Relaxed structures from a DFT study of interstitial H in amorphous InGaZnO4 (cooled at 3 K/ps)

They can include metastable forms and reference structures, such as a clean host or a free molecule. Learned potentials proposed many of the starting structures, and made any amorphous part.

A periodic cell (Ga24HIn24O96Zn24, charge +1), relaxed in HSE06:
169
Lattice="12.854 0 0 0 12.854 0 0 0 12.854" pbc="T T T"
In 3.428 3.993 0.034
O 0.223 7.868 0.138
In 5.968 11.877 0.224
O 12.576 2.362 0.543
O 5.105 2.763 0.709
Zn 1.278 6.217 0.818
In 11.672 11.555 0.807
O 1.811 12.794 0.763
Ga 11.969 4.075 0.854
O 10.54 9.873 0.893
O 7.73 10.826 0.913
O 9.88 12.778 0.875
Ga 1.766 8.875 1.05
In 3.668 0.982 1.248
O 10.304 7.106 1.179
Ga 11.652 8.445 1.205
In 5.511 6.044 1.29
O 7.376 6.951 1.265
O 0.369 10.14 1.315
Zn 9.774 1.836 1.385
O 7.886 2.653 1.387
O 2.474 2.714 1.479
Zn 8.611 4.521 1.648
In 7.069 8.945 1.728
O 10.465 3.655 1.84
O 3.5 5.262 1.766
O 2.938 10.145 1.832
O 5.51 0.255 1.942
O 0.205 5.078 1.89
In 0.806 1.62 2.131
O 4.836 7.884 2.078
Zn 8.696 11.933 2.148
O 1.759 7.459 2.317
O 12.497 12.642 2.442
In 6.065 2.646 2.618
In 1.469 11.431 2.593
O 5.874 10.312 2.74
O 6.147 4.771 2.791
Ga 4.292 9.485 2.837
H 9.41 9.499 2.856
Zn 3.429 6.805 3.04
O 2.374 0.38 3.125
O 11.809 8.28 3.136
O 8.73 8.864 3.114
Zn 3.012 3.922 3.152
O 10.232 1.284 3.365
O 8.709 5.379 3.402
In 10.119 6.887 3.356
Zn 6.043 12.079 3.549
O 4.233 2.48 3.652
In 0.457 6.188 3.704
O 0.007 2.498 3.839
O 7.944 12.286 3.836
In 11.054 3.533 3.891
O 10.551 11.075 3.945
Ga 11.383 12.79 3.902
Ga 7.027 5.709 4.11
O 11.473 5.509 4.229
Ga 3.538 0.978 4.396
O 6.904 2.177 4.415
Ga 11.736 9.658 4.376
O 0.62 10.485 4.377
O 6.705 7.503 4.541
O 1.836 4.632 4.613
O 3.695 9.386 4.573
In 8.691 1.403 4.762
O 3.985 6.324 4.762
O 4.541 12.338 4.764
Zn 8.27 8.43 5.088
O 1.247 7.327 5.247
Zn 1.868 9.102 5.173
O 10.025 7.704 5.316
Zn 8.97 11.37 5.257
Zn 1.148 2.853 5.382
O 12.161 0.174 5.545
O 10.02 2.944 5.582
In 4.94 7.961 5.7
O 2.5 1.48 5.805
O 6.747 4.949 5.756
Ga 2.496 6.049 5.896
Zn 6.343 3.069 5.978
Ga 4.013 11.167 6.073
O 9.2 0.127 6.257
O 11.725 9.862 6.263
In 0.283 11.455 6.408
Zn 11.3 1.602 6.519
O 8.583 9.849 6.453
O 5.282 9.946 6.547
O 2.262 10.621 6.61
Zn 10.481 6.638 6.807
O 0.145 2.628 7.135
O 4.966 2.628 7.184
O 3.489 7.248 7.157
Ga 3.568 1.516 7.294
Ga 6.953 5.812 7.332
O 1.523 5.417 7.397
O 6.325 7.596 7.437
Ga 10.267 9.655 7.404
O 11.315 5.067 7.482
O 4.001 12.536 7.491
O 7.682 2.685 7.58
In 9.552 3.853 7.636
Ga 0.084 4.371 7.845
O 8.714 5.807 7.772
In 6.878 9.803 7.763
Zn 8.505 0.829 7.902
O 10.299 1.96 8.082
O 10.24 8.05 8.305
O 6.97 11.915 8.3
O 10.252 11.11 8.505
O 0.565 12.019 8.463
O 2.599 2.269 8.622
O 5.851 5.075 8.642
Zn 1.796 7 8.565
In 4.75 6.928 8.809
In 2.328 10.798 8.798
In 6.084 2.909 8.928
Ga 5.276 12.284 8.863
In 0.758 1.447 8.97
O 1.919 8.821 9.195
Zn 8.72 7.113 9.342
Zn 2.708 4.03 9.544
Zn 8.566 11.426 9.547
O 0.603 3.937 9.631
O 4.264 10.911 9.596
O 5.152 1.081 9.659
O 3.139 5.934 9.726
O 7.6 9.61 9.664
O 8.788 0.663 9.88
Ga 10.159 1.978 9.942
O 9.835 3.818 9.876
O 11.876 1.046 10.017
Zn 11.295 7.846 9.977
In 11.642 11.546 9.997
O 0.182 6.84 10.094
O 7.054 6.965 10.295
O 4.783 8.254 10.455
O 12.015 9.57 10.521
O 1.99 0.59 10.59
Ga 3.709 1.268 10.813
O 6.796 3.456 10.776
Ga 0.366 5.223 10.946
Zn 6.405 5.305 10.899
O 9.916 6.779 10.94
In 0.944 8.708 11.05
Ga 6.628 8.693 10.981
O 3.558 3.07 11.061
Ga 3.924 9.802 11.191
O 2.162 10.647 11.175
O 9.727 11.456 11.237
Ga 10.004 4.933 11.274
Zn 3.469 6.728 11.502
Ga 9.083 0.232 11.846
Zn 12.044 1.339 11.94
O 10.073 1.815 11.916
Ga 1.61 12.233 11.918
O 12.549 12.207 11.899
O 11.738 4.744 11.993
O 1.845 5.315 12.09
O 5.522 10.071 12.106
O 4.275 0.183 12.242
O 4.923 5.585 12.216
O 7.31 0.396 12.263
O 2.75 8.407 12.286
O 8.023 8.578 12.284
In 6.803 2.362 12.447
Zn 9.111 10.127 12.469
O 8.7 5.109 12.595
Ga 8.85 6.982 12.831

A periodic cell (Ga24HIn24O96Zn24, charge +1), relaxed in r2SCAN:
169
Lattice="12.854 0 0 0 12.854 0 0 0 12.854" pbc="T T T"
O 0.246 7.88 0.087
In 6.058 11.809 0.429
O 12.573 2.396 0.538
O 5.117 2.787 0.67
Ga 11.927 4.106 0.848
Zn 1.342 6.194 0.8
In 11.686 11.628 0.778
O 1.787 12.818 0.769
O 10.534 9.943 0.941
O 9.96 12.824 0.885
Ga 1.76 8.906 0.984
O 7.866 10.787 0.975
O 10.324 7.158 1.086
Ga 11.678 8.517 1.146
In 3.665 0.966 1.232
In 5.533 6.017 1.241
O 7.419 6.873 1.217
O 0.351 10.161 1.266
O 7.897 2.666 1.433
Zn 9.744 1.78 1.513
O 2.496 2.737 1.46
Zn 8.618 4.532 1.643
O 3.484 5.327 1.675
In 7.075 8.894 1.695
O 2.917 10.183 1.77
O 10.457 3.649 1.881
O 0.124 5.182 1.852
O 5.523 0.389 2.042
In 0.808 1.655 2.124
O 4.93 7.9 2.101
O 1.792 7.512 2.267
O 5.787 10.486 2.449
Zn 9.038 10.935 2.542
O 12.521 12.671 2.479
In 6.043 2.603 2.61
In 1.436 11.413 2.627
O 6.087 4.755 2.806
Ga 4.292 9.53 2.752
Zn 3.086 3.956 3.046
Zn 3.443 6.839 3.001
O 2.362 0.397 3.14
O 11.863 8.272 3.065
O 8.674 8.948 3.103
In 9.979 7.052 3.218
O 10.327 1.306 3.428
O 8.697 5.412 3.406
In 0.299 6.488 3.573
Zn 6.136 12.108 3.558
O 4.21 2.554 3.746
O 0.126 2.721 3.868
In 11.025 3.651 3.949
O 8.017 12.138 3.884
Ga 11.368 12.718 3.904
O 10.542 11.036 4.016
Ga 7 5.692 4.109
O 11.375 5.661 4.238
H 1.087 4.108 4.294
O 1.761 4.834 4.293
Ga 3.574 0.978 4.385
O 6.841 2.057 4.427
O 0.54 10.454 4.396
O 3.716 9.386 4.491
Ga 11.577 9.475 4.523
O 6.732 7.477 4.61
In 8.668 1.334 4.673
O 3.914 6.323 4.739
O 4.602 12.351 4.759
Zn 8.29 8.544 4.987
Zn 1.89 9.157 5.142
O 1.165 7.42 5.243
O 10.235 7.999 5.217
Zn 8.904 11.371 5.428
O 12.27 0.256 5.507
Zn 0.735 1.917 5.497
O 9.956 2.936 5.572
O 6.672 4.908 5.737
In 4.929 7.969 5.669
O 2.465 1.199 5.838
Ga 2.42 6.157 5.868
Zn 6.307 3.021 5.962
Ga 4.044 11.204 6.075
O 9.299 0.181 6.28
O 11.729 9.918 6.373
In 0.326 11.431 6.408
O 8.578 9.806 6.513
O 5.312 9.958 6.487
Zn 11.032 1.403 6.563
Zn 10.589 6.691 6.636
O 2.309 10.606 6.587
O 3.434 7.304 7.124
O 12.849 2.498 7.202
O 4.911 2.594 7.165
Ga 3.535 1.46 7.318
O 1.497 5.393 7.307
Ga 6.927 5.815 7.288
O 11.324 5.074 7.357
O 6.284 7.598 7.443
Ga 10.264 9.665 7.486
O 7.622 2.692 7.55
In 9.531 3.872 7.579
O 8.721 5.852 7.621
O 3.993 12.489 7.551
Ga 0.069 4.307 7.753
In 6.85 9.782 7.791
Zn 8.379 0.835 7.919
O 10.179 1.958 8.114
O 6.986 11.957 8.209
O 10.274 8.001 8.264
Zn 1.739 6.984 8.542
O 10.205 11.151 8.529
O 0.578 12.028 8.462
O 2.528 2.293 8.554
O 5.845 5.087 8.633
In 4.707 6.94 8.781
In 2.381 10.824 8.807
In 6.037 2.917 8.924
Ga 5.319 12.271 8.89
In 0.712 1.449 9.031
O 1.924 8.823 9.15
Zn 8.762 7.04 9.264
Zn 2.703 4.013 9.482
O 0.584 3.932 9.569
O 4.344 10.867 9.616
Zn 8.534 11.498 9.6
O 5.167 1.068 9.669
O 3.099 5.921 9.681
O 7.576 9.696 9.696
O 9.786 3.846 9.811
O 8.666 0.664 9.906
O 11.797 1.051 10.036
Ga 10.039 1.976 9.96
O 0.189 6.831 10.044
Zn 11.3 7.834 9.964
In 11.631 11.569 10.005
O 7.121 6.975 10.261
O 4.804 8.234 10.46
O 11.992 9.566 10.509
O 2.036 0.576 10.572
O 6.809 3.464 10.762
Zn 6.438 5.319 10.843
Ga 3.758 1.228 10.859
Ga 0.36 5.207 10.904
O 9.927 6.756 10.903
O 3.586 3.049 10.989
In 0.956 8.722 11.008
Ga 6.653 8.693 10.982
Ga 10.006 4.899 11.241
Ga 3.974 9.804 11.235
O 2.193 10.651 11.164
O 9.755 11.488 11.261
Zn 3.472 6.729 11.462
O 9.992 1.883 11.896
Ga 1.63 12.239 11.92
O 12.585 12.237 11.865
Ga 9.099 0.217 12.004
Zn 11.956 1.373 11.96
O 11.737 4.715 11.952
O 1.846 5.301 12.046
O 4.937 5.588 12.145
O 5.573 10.038 12.161
O 4.297 0.117 12.274
O 7.301 0.362 12.333
O 2.788 8.409 12.262
O 8.052 8.576 12.268
In 6.862 2.357 12.44
Zn 9.132 10.132 12.453
O 8.73 5.072 12.579
Ga 8.873 6.963 12.746
In 3.456 3.991 12.811

A periodic cell (Ga24HIn24O96Zn24, charge +1), relaxed in HSE06:
169
Lattice="12.854 0 0 0 12.854 0 0 0 12.854" pbc="T T T"
O 0.223 7.911 0.086
In 6.067 11.812 0.404
O 12.579 2.38 0.546
O 5.113 2.78 0.682
Zn 1.252 6.224 0.763
In 11.694 11.643 0.783
O 1.804 12.803 0.767
O 9.98 12.839 0.846
Ga 11.922 4.08 0.851
Ga 1.756 8.906 0.99
O 10.539 9.977 0.967
O 7.849 10.782 0.991
O 10.312 7.2 1.097
In 3.671 0.964 1.223
O 7.388 6.915 1.182
Ga 11.672 8.544 1.165
In 5.532 6.021 1.254
O 0.351 10.168 1.272
O 7.888 2.657 1.414
Zn 9.73 1.765 1.527
O 2.498 2.717 1.46
Zn 8.622 4.519 1.646
O 3.524 5.291 1.701
In 7.074 8.898 1.717
O 0.099 5.181 1.844
O 2.899 10.162 1.807
O 10.46 3.627 1.895
O 5.52 0.362 2.014
In 0.815 1.645 2.123
O 4.908 7.878 2.113
O 1.776 7.489 2.246
O 5.779 10.451 2.453
O 12.524 12.669 2.481
In 6.052 2.607 2.607
Zn 9.029 10.92 2.565
In 1.434 11.412 2.627
O 6.134 4.754 2.79
Ga 4.285 9.505 2.763
Zn 3.423 6.811 2.999
O 2.347 0.388 3.143
Zn 3.091 3.931 3.058
O 11.866 8.277 3.075
O 8.667 8.944 3.114
In 9.995 7.056 3.221
O 10.314 1.273 3.434
O 8.7 5.447 3.387
Zn 6.129 12.083 3.536
In 0.304 6.474 3.568
O 4.227 2.521 3.721
O 0.12 2.705 3.862
In 11.039 3.653 3.948
O 8.007 12.13 3.898
Ga 11.379 12.71 3.911
O 10.549 11.036 4.034
Ga 7.012 5.696 4.11
O 11.383 5.654 4.211
H 1.075 4.103 4.267
O 1.75 4.821 4.278
Ga 3.576 0.96 4.371
O 6.869 2.084 4.416
O 0.541 10.457 4.402
O 3.72 9.347 4.497
Ga 11.577 9.474 4.53
O 6.727 7.471 4.627
In 8.67 1.326 4.671
O 4.589 12.327 4.738
O 3.898 6.315 4.751
Zn 8.292 8.534 4.995
Zn 1.893 9.159 5.137
O 1.169 7.416 5.224
O 10.236 7.989 5.218
Zn 8.913 11.381 5.438
O 12.278 0.245 5.513
Zn 0.744 1.913 5.497
O 9.965 2.937 5.555
O 6.694 4.915 5.738
In 4.924 7.956 5.673
O 2.495 1.246 5.824
Ga 2.415 6.168 5.878
Zn 6.321 3.03 5.963
Ga 4.055 11.214 6.088
O 9.297 0.196 6.28
O 11.731 9.914 6.377
In 0.323 11.42 6.407
O 8.58 9.809 6.517
O 5.306 9.951 6.491
Zn 11.033 1.42 6.551
O 2.314 10.626 6.588
Zn 10.582 6.697 6.664
O 3.438 7.301 7.132
O 0.011 2.494 7.207
O 4.925 2.62 7.176
Ga 3.55 1.488 7.313
O 11.325 5.061 7.346
O 1.482 5.402 7.301
Ga 6.926 5.819 7.293
O 6.275 7.593 7.444
Ga 10.265 9.662 7.49
O 4.026 12.523 7.519
O 7.631 2.702 7.562
In 9.536 3.878 7.583
O 8.717 5.846 7.634
Ga 0.071 4.301 7.755
In 6.845 9.79 7.778
Zn 8.393 0.85 7.923
O 10.193 1.982 8.109
O 6.977 11.953 8.221
O 10.276 8.005 8.27
O 0.593 12.019 8.447
O 10.216 11.142 8.534
O 2.529 2.28 8.563
O 5.846 5.093 8.636
Zn 1.742 6.975 8.559
In 4.707 6.94 8.781
In 2.363 10.803 8.797
In 6.052 2.927 8.925
Ga 5.309 12.287 8.881
In 0.725 1.415 9.014
O 1.91 8.824 9.153
Zn 8.76 7.029 9.281
Zn 2.69 4.006 9.511
O 0.586 3.952 9.568
O 4.313 10.888 9.589
Zn 8.533 11.486 9.591
O 5.154 1.084 9.659
O 3.11 5.923 9.685
O 7.561 9.688 9.67
O 9.788 3.853 9.819
O 8.694 0.663 9.896
Ga 10.059 1.983 9.949
O 11.815 1.036 10.018
Zn 11.305 7.84 9.971
In 11.616 11.568 10.018
O 0.193 6.84 10.067
O 7.115 6.968 10.276
O 4.804 8.244 10.449
O 12.006 9.576 10.5
O 2.029 0.58 10.579
O 6.777 3.455 10.779
Ga 3.748 1.24 10.853
Ga 0.358 5.209 10.908
Zn 6.411 5.317 10.856
O 9.935 6.753 10.902
O 3.554 3.051 11.023
In 0.956 8.734 11.008
Ga 6.66 8.694 10.971
Ga 3.975 9.814 11.209
O 2.197 10.654 11.162
Ga 10.01 4.903 11.25
O 9.744 11.487 11.254
Zn 3.469 6.732 11.469
O 10.015 1.885 11.868
Ga 1.63 12.238 11.917
O 12.585 12.233 11.869
Ga 9.109 0.232 11.974
Zn 11.96 1.368 11.952
O 11.74 4.707 11.959
O 1.84 5.306 12.055
O 5.569 10.065 12.13
O 4.925 5.592 12.169
O 8.074 8.591 12.235
O 4.308 0.145 12.266
O 7.311 0.363 12.318
O 2.767 8.414 12.258
In 6.83 2.337 12.443
Zn 9.133 10.151 12.481
O 8.752 5.096 12.596
Ga 8.871 6.984 12.749
In 3.449 3.997 12.835

A periodic cell (Ga24HIn24O96Zn24, charge +1), relaxed in r2SCAN:
169
Lattice="12.854 0 0 0 12.854 0 0 0 12.854" pbc="T T T"
O 0.252 7.824 0.095
In 6.108 11.96 0.242
O 12.551 2.384 0.516
O 5.548 3.348 0.62
O 10.47 0.247 0.702
O 1.702 12.723 0.744
O 8.179 11.509 0.774
In 11.843 11.514 0.817
Ga 11.997 4.109 0.875
Zn 1.509 6.103 0.86
O 10.59 9.897 0.851
Ga 1.788 8.85 0.997
O 10.186 7.09 1.051
Ga 11.606 8.363 1.096
In 5.551 5.629 1.2
O 7.405 6.561 1.18
In 3.581 0.765 1.264
O 2.571 2.603 1.335
O 0.418 10.081 1.33
Zn 9.89 1.861 1.621
O 8.055 2.649 1.606
Zn 8.696 4.617 1.73
O 3.42 5.225 1.696
O 2.977 10.172 1.722
In 7.02 8.549 1.838
O 5.545 0.422 1.921
O 10.529 3.734 1.937
O 0.251 5.117 1.888
O 4.976 7.841 2.039
In 0.795 1.583 2.081
O 5.932 10.426 2.245
O 1.873 7.47 2.276
Zn 8.934 10.907 2.523
O 12.561 12.578 2.542
In 6.068 2.613 2.565
Ga 4.378 9.526 2.66
In 1.474 11.322 2.69
O 6.003 4.746 3.019
Zn 3.557 6.782 2.968
O 11.858 8.203 3.029
O 8.653 8.987 3.031
O 2.403 0.315 3.103
Zn 2.988 3.935 3.143
In 10.056 6.972 3.231
O 10.315 1.243 3.44
Zn 6.117 12.082 3.423
O 8.672 5.458 3.506
O 4.196 2.494 3.592
In 0.394 6.341 3.624
O 0.069 2.533 3.796
O 7.974 12.123 3.825
Ga 11.382 12.68 3.943
In 11.131 3.604 3.99
O 10.51 10.988 3.976
O 11.423 5.619 4.245
Ga 6.971 5.739 4.191
Ga 3.576 0.976 4.361
O 6.801 2.082 4.443
O 3.76 9.452 4.416
O 0.544 10.385 4.407
O 6.727 7.573 4.539
Ga 11.584 9.452 4.478
In 8.645 1.362 4.627
O 1.821 4.654 4.592
O 3.987 6.351 4.731
O 4.6 12.321 4.652
Zn 8.322 8.57 4.95
Zn 1.934 9.124 5.13
O 1.218 7.386 5.211
O 10.21 7.974 5.189
Zn 1.163 2.856 5.372
Zn 8.844 11.36 5.379
O 12.129 0.17 5.578
O 9.962 2.95 5.578
In 4.921 8.012 5.641
O 2.498 1.454 5.756
O 6.684 5.006 5.848
Ga 2.448 6.072 5.822
Zn 6.301 3.107 5.948
Ga 4.063 11.201 6.013
O 9.153 0.167 6.224
O 11.726 9.886 6.349
In 0.29 11.447 6.39
Zn 11.224 1.588 6.521
O 8.568 9.804 6.507
O 5.323 9.967 6.488
O 2.306 10.639 6.561
Zn 10.532 6.774 6.715
O 0.066 2.641 7.087
O 3.38 7.351 7.05
O 4.884 2.737 7.178
Ga 3.536 1.534 7.269
O 1.464 5.439 7.338
O 11.278 5.145 7.371
Ga 6.914 5.852 7.425
O 4.076 12.575 7.399
O 6.228 7.611 7.484
Ga 10.265 9.705 7.462
O 7.603 2.836 7.553
In 9.525 3.939 7.615
Zn 8.418 1.019 7.718
Ga 0.024 4.383 7.779
O 8.675 5.938 7.849
In 6.853 9.668 7.821
O 10.208 1.965 8.088
O 10.279 8.06 8.276
O 6.936 11.699 8.429
O 2.504 2.289 8.544
Zn 1.611 6.992 8.518
O 10.181 11.18 8.526
O 0.515 12.035 8.475
In 4.53 7.019 8.736
O 5.774 5.223 8.771
In 2.258 10.782 8.775
Ga 5.243 12.227 8.829
In 5.974 2.958 8.94
In 0.652 1.525 9.063
O 1.887 8.782 9.166
Zn 2.681 4.026 9.449
Zn 8.662 7.271 9.422
O 4.219 10.849 9.507
O 8.479 0.77 9.648
O 5.159 1.031 9.6
O 0.549 3.917 9.577
Zn 8.519 11.409 9.572
O 2.998 5.944 9.667
O 7.748 9.279 9.685
O 9.921 3.87 9.797
Ga 10.02 2.002 9.959
Zn 11.286 7.821 9.955
In 11.597 11.572 10.01
O 11.723 1.087 10.125
O 0.146 6.81 10.06
H 7.758 0.84 10.311
O 4.859 8.249 10.42
O 11.949 9.559 10.509
O 2.01 0.636 10.569
O 6.893 3.532 10.653
Ga 3.766 1.234 10.808
Zn 6.256 5.326 10.814
O 3.692 3.065 10.896
Ga 0.363 5.194 10.93
O 7.324 6.903 10.933
O 9.928 6.781 10.97
In 0.908 8.72 11.039
Ga 6.626 8.701 11.125
O 2.158 10.653 11.12
Ga 10.054 4.91 11.25
Ga 3.945 9.817 11.152
O 9.604 11.561 11.212
Zn 3.357 6.71 11.463
O 9.622 1.894 11.824
O 12.563 12.152 11.823
Ga 1.587 12.25 11.856
O 11.759 4.744 11.998
O 1.854 5.234 12.047
O 5.587 10.186 11.986
O 7.241 0.611 12.064
Zn 11.682 1.263 12.114
O 4.801 5.624 12.103
O 4.259 0.138 12.243
O 2.784 8.427 12.222
Ga 8.986 0.044 12.415
In 7.42 2.72 12.43
Zn 9.143 10.125 12.467
O 8.756 4.852 12.567
Ga 8.654 6.872 12.592
O 7.884 8.719 12.634
In 3.507 3.893 12.77

A periodic cell (Ga24HIn24O96Zn24, charge +1), relaxed in HSE06:
169
Lattice="12.854 0 0 0 12.854 0 0 0 12.854" pbc="T T T"
O 0.242 7.843 0.103
In 6.104 11.97 0.221
O 12.549 2.375 0.525
O 5.539 3.341 0.633
O 10.459 0.23 0.707
O 1.715 12.729 0.736
O 10.607 9.9 0.83
O 8.162 11.517 0.764
In 11.844 11.515 0.818
Ga 11.996 4.098 0.877
Zn 1.476 6.12 0.852
Ga 1.782 8.857 1.005
O 10.168 7.1 1.06
Ga 11.589 8.358 1.096
In 5.545 5.63 1.211
O 7.378 6.575 1.165
In 3.582 0.773 1.258
O 2.57 2.596 1.337
O 0.429 10.106 1.324
Zn 9.886 1.85 1.623
O 8.049 2.646 1.582
Zn 8.703 4.61 1.721
O 3.433 5.22 1.709
In 7.012 8.552 1.818
O 2.966 10.159 1.755
O 5.539 0.416 1.904
O 10.532 3.721 1.942
O 0.235 5.123 1.883
O 4.981 7.839 2.05
In 0.801 1.584 2.08
O 5.925 10.415 2.237
O 1.864 7.465 2.271
Zn 8.894 10.925 2.534
O 12.563 12.584 2.535
In 6.074 2.618 2.569
Ga 4.381 9.518 2.669
In 1.472 11.333 2.682
O 6.018 4.745 3.015
Zn 3.551 6.789 2.971
O 11.847 8.213 3.027
O 8.62 9.005 3.022
O 2.401 0.317 3.094
Zn 3.02 3.939 3.163
In 10.068 6.967 3.233
O 10.304 1.225 3.44
Zn 6.103 12.074 3.407
O 8.668 5.48 3.484
O 4.211 2.474 3.581
In 0.403 6.327 3.624
O 0.067 2.532 3.791
O 7.955 12.13 3.84
Ga 11.387 12.678 3.94
In 11.139 3.604 3.983
O 10.509 10.996 3.975
O 11.433 5.611 4.219
Ga 6.976 5.743 4.19
Ga 3.576 0.964 4.352
O 6.834 2.111 4.434
O 3.77 9.421 4.42
O 0.545 10.396 4.401
Ga 11.578 9.462 4.465
In 8.654 1.363 4.63
O 1.825 4.656 4.591
O 6.721 7.561 4.569
O 4.583 12.303 4.645
O 3.979 6.351 4.738
Zn 8.319 8.569 4.937
Zn 1.935 9.13 5.107
O 1.223 7.385 5.193
O 10.2 7.963 5.178
Zn 1.169 2.855 5.368
Zn 8.846 11.372 5.385
O 12.126 0.156 5.58
O 9.981 2.951 5.566
In 4.916 8.002 5.649
O 2.53 1.478 5.751
O 6.7 5.011 5.847
Ga 2.443 6.079 5.824
Zn 6.313 3.117 5.949
Ga 4.068 11.207 6.029
O 9.138 0.179 6.225
O 11.72 9.887 6.334
In 0.285 11.438 6.386
Zn 11.244 1.608 6.513
O 8.568 9.807 6.505
O 5.31 9.956 6.501
O 2.304 10.657 6.564
Zn 10.521 6.775 6.729
O 0.082 2.643 7.096
O 3.39 7.339 7.06
O 4.906 2.737 7.191
Ga 3.552 1.545 7.271
O 1.451 5.45 7.332
O 11.281 5.134 7.368
Ga 6.918 5.854 7.423
O 4.107 12.594 7.382
O 6.225 7.606 7.491
Ga 10.266 9.701 7.454
O 7.619 2.857 7.564
In 9.537 3.948 7.632
Zn 8.442 1.051 7.718
Ga 0.03 4.382 7.784
In 6.852 9.663 7.811
O 8.675 5.935 7.853
O 10.223 1.986 8.086
O 10.291 8.064 8.273
O 2.508 2.278 8.547
Zn 1.621 6.984 8.535
O 10.195 11.163 8.533
O 6.915 11.671 8.458
O 0.518 12.016 8.466
In 4.538 7.008 8.736
O 5.787 5.222 8.774
In 2.237 10.763 8.772
Ga 5.232 12.23 8.834
In 5.997 2.958 8.938
In 0.669 1.51 9.063
O 1.88 8.783 9.178
Zn 8.657 7.277 9.427
Zn 2.676 4.016 9.48
O 4.181 10.872 9.503
O 8.498 0.765 9.64
O 5.148 1.04 9.596
O 0.556 3.929 9.58
Zn 8.525 11.408 9.561
O 3.014 5.942 9.67
O 7.737 9.253 9.665
O 9.919 3.866 9.811
Ga 10.043 2 9.956
Zn 11.291 7.824 9.957
In 11.596 11.561 10.017
O 11.746 1.081 10.106
O 0.152 6.813 10.079
H 7.785 0.84 10.304
O 4.853 8.254 10.41
O 11.969 9.561 10.502
O 2.012 0.623 10.568
O 6.866 3.517 10.671
Ga 3.76 1.234 10.81
Zn 6.251 5.323 10.825
O 3.655 3.055 10.935
Ga 0.365 5.196 10.938
O 7.315 6.903 10.944
O 9.924 6.783 10.966
In 0.911 8.722 11.046
Ga 6.619 8.702 11.113
Ga 3.938 9.821 11.139
O 2.153 10.648 11.13
O 9.599 11.552 11.208
Ga 10.055 4.917 11.255
Zn 3.364 6.709 11.467
O 9.649 1.866 11.811
O 12.557 12.154 11.825
Ga 1.581 12.245 11.855
O 11.76 4.739 12.001
O 5.581 10.201 11.961
O 7.251 0.61 12.051
Zn 11.678 1.255 12.114
O 1.852 5.24 12.055
O 4.797 5.615 12.122
O 4.269 0.154 12.246
O 2.771 8.426 12.226
Ga 8.993 0.039 12.401
In 7.375 2.697 12.437
Zn 9.136 10.128 12.483
O 8.76 4.868 12.567
Ga 8.633 6.871 12.588
O 7.87 8.723 12.624
In 3.5 3.9 12.792
